Relaxed surfaces of Hf3C2Hg2 (R-3m)

Miller indices refer to the conventional cell with roughly a = 3.3 Å, c = 36.9 Å. A slab's termination, or an adsorbate's site, needn't be the most stable one. Unless it was free, the lattice is the bulk crystal's, which may come from another functional.

A (0001) slab (2 C, 3 Hf and 2 Hg atoms), relaxed in r2SCAN:
7
Lattice="3.3139 0 0 -1.6569 2.8699 0 0 0 24.7796" pbc="T T F"
Hg 0 0 7.528
Hf 0 1.913 9.865
C 1.657 0.957 10.995
Hf 0 0 12.39
C 0 1.913 13.785
Hf 1.657 0.957 14.914
Hg 0 0 17.252

A (10-17) slab (10 C, 15 Hf and 10 Hg atoms), relaxed in r2SCAN:
35
Lattice="3.3139 0 0 -1.6569 13.8851 0 0 0 25.9641" pbc="T T F"
Hg 0.002 2.652 7.389
Hf 1.658 5.218 7.679
C 0.001 6.621 7.814
Hg 1.657 0.073 7.949
Hf 1.657 8.296 8.153
C 0 9.935 8.154
Hf 1.657 11.372 8.404
Hf 0.001 6.511 10.127
Hg 1.657 3.929 10.272
C 1.657 8.022 10.363
Hg 0.001 1.447 10.516
Hf 0 9.675 10.528
C 1.657 11.371 10.623
Hf 0 12.826 10.872
Hf 1.658 7.954 12.594
Hg -0.001 5.433 12.886
C 0 9.435 12.87
Hf 1.657 11.117 12.982
Hg 1.658 2.915 13.078
C 0 12.799 13.094
Hf -0.001 0.394 13.37
Hf 0 9.408 15.092
C 1.657 10.863 15.341
Hg 1.656 6.902 15.448
Hf 0 12.558 15.436
C -0.001 0.327 15.601
Hg 0 4.42 15.692
Hf 1.656 1.838 15.837
Hf 1.656 10.862 17.56
Hf -0.001 0.052 17.811
C 0 12.299 17.81
Hg 0 8.275 18.015
C 1.656 1.727 18.151
Hf -0.001 3.131 18.285
Hg 1.655 5.697 18.575

A (10-14) slab (8 C, 12 Hf and 8 Hg atoms), relaxed in r2SCAN:
28
Lattice="3.3139 0 0 0 12.7513 0 0 0 25.7535" pbc="T T F"
Hg 0 4.725 7.383
Hf 1.657 7.16 7.961
C 0 8.504 8.322
Hf 1.657 10.066 8.97
C 0 11.659 9.27
Hg 0 2.799 9.705
Hf 1.657 0.274 9.766
Hg 1.657 5.388 10.266
Hf 0 7.939 10.574
C 1.657 9.382 11.101
Hf 0 10.978 11.561
C 1.657 12.624 11.953
Hf 0 1.271 12.475
Hg 1.657 3.794 12.653
Hg 0 6.374 13.101
Hf 1.657 8.896 13.279
C 0 10.295 13.8
Hf 1.657 11.941 14.192
C 0 0.786 14.653
Hf 1.657 2.228 15.18
Hg 0 4.78 15.488
Hg 1.657 7.368 16.049
Hf 0 9.893 15.988
C 1.657 11.26 16.484
Hf 0 0.102 16.784
C 1.657 1.664 17.432
Hf 0 3.007 17.792
Hg 1.657 5.443 18.37

A (1 0 -1 10) slab (10 C, 15 Hf and 10 Hg atoms), relaxed in r2SCAN:
35
Lattice="3.3139 0 0 0 15.4748 0 0 0 25.5573" pbc="T T F"
Hg 0 3.578 7.417
Hf 1.657 1.199 8.231
C 0 15.239 8.226
Hg 0 7.962 8.512
C 0 11.93 8.471
Hf 1.657 13.624 8.517
Hf 1.657 10.518 8.561
Hg 1.657 5.534 9.494
C 1.657 1.633 10.414
Hf 0 3.121 10.432
Hf 0 15.407 10.616
C 1.657 13.746 10.746
Hf 0 12.218 10.763
Hg 1.657 9.73 11.318
Hg 0 7.338 11.826
C 0 3.447 12.607
Hf 1.657 4.956 12.601
Hf 1.657 1.774 12.779
C 0 0.102 12.95
Hf 1.657 14.067 12.956
Hg 0 11.686 13.731
Hg 1.657 9.293 14.239
C 1.657 5.277 14.811
Hf 0 6.805 14.794
Hf 0 3.616 14.941
Hf 0 0.427 15.125
C 1.657 1.915 15.144
Hg 1.657 13.489 16.064
Hf 1.657 5.399 17.041
Hf 1.657 8.506 16.997
Hg 0 11.061 17.045
C 0 7.093 17.086
Hf 1.657 2.349 17.326
C 0 3.784 17.331
Hg 0 15.446 18.141

A (0 1 -1 11) slab (10 C, 15 Hf and 10 Hg atoms), relaxed in r2SCAN with the first 21 atoms held:
35
Lattice="3.3139 0 0 1.6569 16.0838 0 0 0 30.0801" pbc="T T F"
Hg 1.657 4.06 11.841
Hf 1.657 7.093 11.935
C 3.314 11.936 12.33
Hf 3.314 9.635 12.87
C 3.314 7.335 13.409
Hf 1.657 12.178 13.804
Hg 1.657 15.211 13.898
Hg 3.314 2.182 14.011
Hf 3.314 5.215 14.105
C 1.657 10.059 14.501
Hf 1.657 7.758 15.04
C 1.657 5.457 15.579
Hf 3.314 10.3 15.975
Hg 3.314 13.333 16.069
Hg 1.657 0.304 16.182
Hf 1.657 3.338 16.276
C 3.314 8.181 16.671
Hf 3.314 5.88 17.21
C 3.314 3.579 17.75
Hf 1.657 8.422 18.145
Hg 1.657 11.456 18.239
Hg 1.657 7.68 7.675
Hf 1.657 10.714 7.846
C 3.314 11.177 9.12
Hg 3.314 5.845 9.748
Hf 3.314 8.925 9.785
Hf 1.657 11.418 10.816
C 1.657 9.232 11.289
C 1.657 6.284 18.791
Hf 1.657 4.097 19.264
Hf 3.314 6.59 20.295
Hg 3.314 9.67 20.332
C 3.314 4.338 20.961
Hf 1.657 4.802 22.235
Hg 1.657 7.836 22.406

A (20-25) slab (16 C, 24 Hf and 16 Hg atoms), relaxed in r2SCAN with the first 25 atoms held:
56
Lattice="3.3139 0 0 -1.6569 24.793 0 0 0 28.1171" pbc="T T F"
Hf 0 0 11.704
Hf 0 9.818 11.724
Hf 1.657 14.975 11.685
Hg 0 17.471 12.169
C 1.657 1.546 12.375
C 1.657 11.128 12.441
Hg 1.657 19.995 12.648
Hf 0 2.856 13.093
Hf 0 12.673 13.112
Hf 0 22.491 13.132
Hg 1.657 5.352 13.577
C 1.657 14.219 13.783
C 1.657 23.801 13.849
Hg 0 7.875 14.056
Hf 1.657 0.554 14.52
Hf 1.657 10.371 14.54
Hf 0 15.529 14.501
Hg 1.657 18.025 14.985
C 0 2.099 15.191
C 0 11.681 15.257
Hg 0 20.549 15.464
Hf 1.657 3.409 15.909
Hf 1.657 13.227 15.928
Hf 1.657 23.045 15.948
Hg 0 5.905 16.393
Hf 0 21.457 7.752
C 1.657 22.741 8.176
Hg 0 6.948 8.366
Hf 0 24.233 9.032
Hf 1.657 9.346 9.098
C 0 0.978 9.548
C 0 10.659 9.582
Hg 0 19.373 9.866
Hf 1.657 2.265 10.25
Hf 1.657 12.141 10.433
Hf 1.657 21.901 10.357
Hg 0 4.766 10.536
C 0 13.684 10.972
C 0 23.274 11.046
Hg 1.657 7.27 11.24
C 0 14.738 16.588
C 0 24.363 16.642
Hg 1.657 8.445 17.093
Hf 0 1.083 17.198
Hf 1.657 16.092 17.282
Hf 0 10.957 17.38
Hg 0 18.578 17.731
C 1.657 2.573 18.051
C 1.657 12.241 18.084
Hg 1.657 21.252 18.494
Hf 0 3.874 18.551
Hf 0 13.783 18.613
Hg 1.657 6.281 19.261
C 1.657 15.273 19.44
Hf 0 16.588 19.913
Hg 1.657 18.972 20.671

A (01-12) slab (8 C, 12 Hf and 8 Hg atoms), relaxed in r2SCAN:
28
Lattice="3.3139 0 0 0 12.3132 0 0 0 28.0728" pbc="T T F"
Hf 0 8.853 7.81
C 1.657 9.907 8.64
Hg 0 6.291 9.173
Hf 0 11.063 9.9
Hg 0 3.58 10.014
Hf 1.657 8.466 10.507
C 1.657 0.052 10.818
C 0 9.58 11.562
Hf 0 1.144 11.775
Hg 1.657 6.052 12.155
Hf 1.657 10.849 12.637
Hg 1.657 3.423 13.051
Hf 0 8.264 13.38
C 0 12.184 13.661
C 1.657 9.32 14.412
Hf 1.657 0.927 14.692
Hg 0 5.768 15.022
Hf 0 10.656 15.436
Hg 0 3.14 15.918
Hf 1.657 8.047 16.298
C 1.657 11.924 16.511
C 0 9.139 17.255
Hf 0 0.726 17.566
Hg 1.657 5.611 18.058
Hf 1.657 10.442 18.173
Hg 1.657 2.901 18.9
C 0 11.598 19.433
Hf 1.657 0.338 20.263

A (01-12) slab (12 C, 18 Hf and 12 Hg atoms), relaxed in r2SCAN:
42
Lattice="3.3139 0 0 0 12.3132 0 0 0 33.7429" pbc="T T F"
Hf 0 8.941 7.77
C 1.657 9.99 8.608
Hg 0 6.327 9.1
Hf 0 11.123 9.903
Hg 0 3.638 10.132
Hf 1.657 8.507 10.441
C 1.657 0.092 10.861
C 0 9.602 11.515
Hf 0 1.147 11.865
Hg 1.657 6.021 12.046
Hf 1.657 10.83 12.634
Hg 1.657 3.394 13.199
Hf 0 8.216 13.257
C 0 12.133 13.715
C 1.657 9.244 14.345
Hf 1.657 0.821 14.795
Hg 0 5.639 14.796
Hf 0 10.497 15.448
Hg 0 3.031 16.116
Hf 1.657 7.854 16.085
C 1.657 11.754 16.569
C 0 8.859 17.174
Hg 1.657 5.268 17.627
Hf 0 0.445 17.658
Hf 1.657 10.115 18.295
Hg 1.657 2.66 18.947
Hf 0 7.479 18.948
C 0 11.368 19.398
C 1.657 8.479 20.028
Hf 1.657 0.083 20.486
Hg 0 4.905 20.544
Hf 0 9.783 21.109
Hg 0 2.279 21.697
Hf 1.657 7.153 21.878
C 1.657 11.011 22.228
C 0 8.208 22.882
Hf 0 12.106 23.302
Hg 1.657 4.661 23.611
Hf 1.657 9.49 23.84
Hg 1.657 1.973 24.643
C 0 10.623 25.135
Hf 1.657 11.672 25.973

A (10-11) slab (8 C, 12 Hf and 8 Hg atoms), relaxed in r2SCAN with the first 12 atoms held:
28
Lattice="3.3139 0 0 -1.6569 12.2012 0 0 0 27.7696" pbc="T T F"
Hf 0 2.676 11.686
C 1.657 10.968 11.994
Hg 1.657 5.1 12.455
Hf 1.657 0.225 12.839
Hg 0 7.551 13.222
C 0 1.683 13.684
Hf 1.657 9.975 13.991
Hf 1.657 2.901 14.547
C 0 11.193 14.855
Hg 0 5.325 15.316
Hf 0 0.45 15.7
Hg 1.657 7.776 16.083
Hg 0 7.287 7.445
Hf 1.657 9.563 8.48
C 0 10.805 9.113
Hg 0 4.759 9.372
Hf 1.657 12.198 10.118
Hg 1.657 7.316 10.408
C 1.657 1.439 10.843
Hf 0 9.725 11.151
C 1.657 1.878 16.53
Hf 0 10.221 16.866
Hf 0 3.16 17.374
C 1.657 11.415 17.721
Hg 1.657 5.612 18.153
Hf 1.657 0.682 18.415
C 0 2.065 19.441
Hf 1.657 3.291 20.012

A (0 2 -2 19) slab (18 C, 27 Hf and 18 Hg atoms), relaxed in r2SCAN with the first 37 atoms held:
63
Lattice="3.3139 0 0 1.6569 30.3675 0 0 0 30.2954" pbc="T T F"
Hf 3.314 14.023 12.098
C 1.657 18.882 12.146
Hg 3.314 10.991 12.221
C 1.657 0.044 12.401
Hf 1.657 16.626 12.849
Hf 3.314 28.348 13.248
C 3.314 2.839 13.296
Hg 3.314 25.315 13.371
Hg 3.314 22.26 13.476
C 1.657 14.369 13.551
Hf 3.314 19.228 13.599
Hf 3.314 0.583 13.998
Hf 1.657 12.305 14.397
C 3.314 17.164 14.445
Hg 1.657 9.273 14.52
Hg 1.657 6.218 14.626
Hf 1.657 3.186 14.749
C 1.657 28.694 14.701
Hf 3.314 14.908 15.148
Hf 1.657 26.63 15.547
C 1.657 1.122 15.595
Hg 1.657 23.598 15.67
Hg 1.657 20.543 15.775
C 3.314 12.651 15.85
Hf 1.657 17.51 15.898
Hf 3.314 29.233 16.297
Hf 3.314 10.587 16.696
C 1.657 15.446 16.744
Hg 3.314 7.555 16.819
Hg 3.314 4.5 16.925
Hf 3.314 1.468 17.048
C 3.314 26.976 17
Hf 1.657 13.19 17.447
C 1.657 29.771 17.894
C 1.657 10.934 18.149
Hg 3.314 18.825 18.074
Hf 3.314 15.793 18.197
Hg 3.314 14.305 7.806
Hf 3.314 17.341 7.759
Hf 1.657 1.369 8.892
Hg 3.314 28.708 8.875
C 1.657 17.894 8.997
Hf 1.657 15.696 9.823
Hg 1.657 12.622 10.008
C 3.314 1.877 10.144
Hf 3.314 18.257 10.672
Hf 1.657 30.032 10.934
Hg 1.657 27.01 11.109
C 3.314 16.11 11.301
Hf 1.657 2.216 11.819
Hf 1.657 27.599 18.477
C 3.314 13.705 18.995
Hg 1.657 2.805 19.186
Hf 3.314 30.151 19.362
Hf 3.314 11.559 19.623
C 3.314 27.938 20.151
Hg 1.657 17.194 20.288
Hf 1.657 14.119 20.473
C 1.657 11.921 21.298
Hg 3.314 1.108 21.421
Hf 1.657 28.447 21.404
Hf 3.314 12.474 22.536
Hg 3.314 15.511 22.49

A (01-18) slab (10 C, 15 Hf and 10 Hg atoms), relaxed in r2SCAN with the first 21 atoms held:
35
Lattice="3.3139 0 0 0 14.3709 0 0 0 30.6544" pbc="T T F"
C 1.657 5.866 12.017
Hf 0 1.018 12.358
Hg 0 12.376 12.723
Hf 1.657 3.673 12.898
Hg 0 9.34 13.073
Hf 0 6.327 13.438
C 1.657 1.479 13.779
C 0 4.337 14.447
Hf 1.657 13.861 14.787
Hg 1.657 10.848 15.152
Hf 0 2.144 15.327
Hg 1.657 7.811 15.502
Hf 1.657 4.799 15.867
C 0 14.322 16.208
C 1.657 2.809 16.876
Hf 0 12.332 17.216
Hg 0 9.32 17.581
Hf 1.657 0.616 17.756
Hg 0 6.283 17.931
Hf 0 3.27 18.296
C 1.657 12.794 18.637
Hf 0 3.994 7.767
Hg 0 0.981 8.039
C 1.657 4.631 8.956
Hf 1.657 2.502 9.956
Hg 1.657 13.822 10.388
Hf 0 5.125 10.605
C 0 3.035 11.395
C 0 1.254 19.259
Hf 0 13.534 20.05
Hg 1.657 4.837 20.266
Hf 1.657 1.786 20.698
C 1.657 14.028 21.698
Hg 0 3.307 22.615
Hf 0 0.295 22.888

A (02-27) slab (16 C, 24 Hf and 16 Hg atoms), relaxed in r2SCAN with the first 28 atoms held:
56
Lattice="3.3139 0 0 1.6569 25.2321 0 0 0 29.719" pbc="T T F"
Hf 3.314 24.883 12.534
C 3.314 11.034 12.691
Hg 1.657 14.665 12.698
Hf 1.657 22.185 12.784
Hg 3.314 4.474 12.87
C 1.657 8.105 12.877
Hf 3.314 19.488 13.034
Hf 1.657 11.886 13.918
Hg 3.314 1.668 14.082
C 3.314 23.269 14.075
Hf 3.314 9.189 14.168
Hg 3.314 16.709 14.254
C 1.657 20.34 14.261
Hf 1.657 6.491 14.418
Hf 1.657 24.121 15.301
C 1.657 10.272 15.458
Hg 3.314 13.903 15.465
Hg 1.657 3.712 15.637
C 3.314 7.343 15.644
Hf 3.314 21.424 15.551
Hf 1.657 18.727 15.801
Hf 3.314 11.124 16.685
Hg 1.657 0.906 16.849
C 1.657 22.507 16.842
Hf 1.657 8.427 16.935
Hg 1.657 15.948 17.021
C 3.314 19.579 17.028
Hf 3.314 5.73 17.184
Hf 3.314 21.051 7.761
C 1.657 21.986 8.73
Hg 3.314 18.226 8.847
Hf 1.657 8.047 9.117
Hg 1.657 5.228 10.037
C 3.314 8.966 10.097
Hf 3.314 22.909 10.174
Hf 1.657 20.21 10.285
Hg 1.657 2.358 10.98
C 1.657 24.013 11.335
Hg 1.657 17.396 11.44
Hf 1.657 9.905 11.546
C 3.314 21.126 11.523
Hf 3.314 7.199 11.655
Hf 3.314 23.413 18.064
C 3.314 9.487 18.196
Hf 1.657 20.707 18.173
Hg 1.657 13.217 18.279
C 1.657 6.599 18.384
Hg 3.314 3.022 18.739
Hf 1.657 10.402 19.434
Hf 3.314 7.704 19.545
C 3.314 21.647 19.622
Hg 3.314 0.153 19.682
Hf 1.657 22.565 20.602
Hg 3.314 12.387 20.872
C 1.657 8.626 20.989
Hf 3.314 9.561 21.958

A (02-21) slab (16 C, 24 Hf and 16 Hg atoms), relaxed in r2SCAN with the first 28 atoms held:
56
Lattice="3.3139 0 0 -1.6569 24.3461 0 0 0 29.0597" pbc="T T F"
Hf 1.657 9.434 11.802
C 1.657 13.352 11.956
Hg 1.657 19.235 12.187
Hf 1.657 24.121 12.379
Hg 0 4.66 12.571
C 0 10.543 12.803
Hf 0 14.461 12.957
Hf 0 21.551 13.235
C 1.657 1.123 13.389
Hg 1.657 7.005 13.621
Hf 1.657 11.891 13.813
Hg 1.657 16.777 14.005
C 1.657 22.659 14.236
Hf 0 2.232 14.39
Hf 0 9.321 14.669
C 0 13.24 14.823
Hg 0 19.122 15.055
Hf 0 24.008 15.247
Hg 1.657 4.548 15.439
C 1.657 10.43 15.67
Hf 1.657 14.348 15.824
Hf 1.657 21.438 16.103
C 0 1.01 16.257
Hg 0 6.892 16.488
Hf 0 11.778 16.681
Hg 0 16.664 16.873
C 0 22.546 17.104
Hf 1.657 2.119 17.258
Hf 0 21.856 7.734
C 1.657 22.984 8.469
Hf 0 9.609 9.173
Hg 0 19.324 9.278
Hf 0 24.219 9.663
C 1.657 10.753 9.89
Hf 1.657 21.617 10.393
C 0 1.246 10.525
Hg 0 7.079 10.78
Hg 0 16.736 10.833
Hf 0 12.007 11.089
C 0 22.803 11.383
Hf 1.657 2.328 11.513
Hf 1.657 9.236 17.624
C 1.657 13.112 17.676
Hf 1.657 23.9 17.98
Hg 1.657 19.172 18.232
Hg 0 4.435 18.258
C 0 10.364 18.557
Hf 0 14.305 18.662
C 1.657 0.813 19.15
Hf 1.657 11.723 19.412
Hg 1.657 6.852 19.572
Hg 1.657 16.604 19.784
Hf 0 1.974 19.926
C 0 12.969 20.599
Hg 1.657 4.133 21.194
Hf 1.657 14.094 21.33
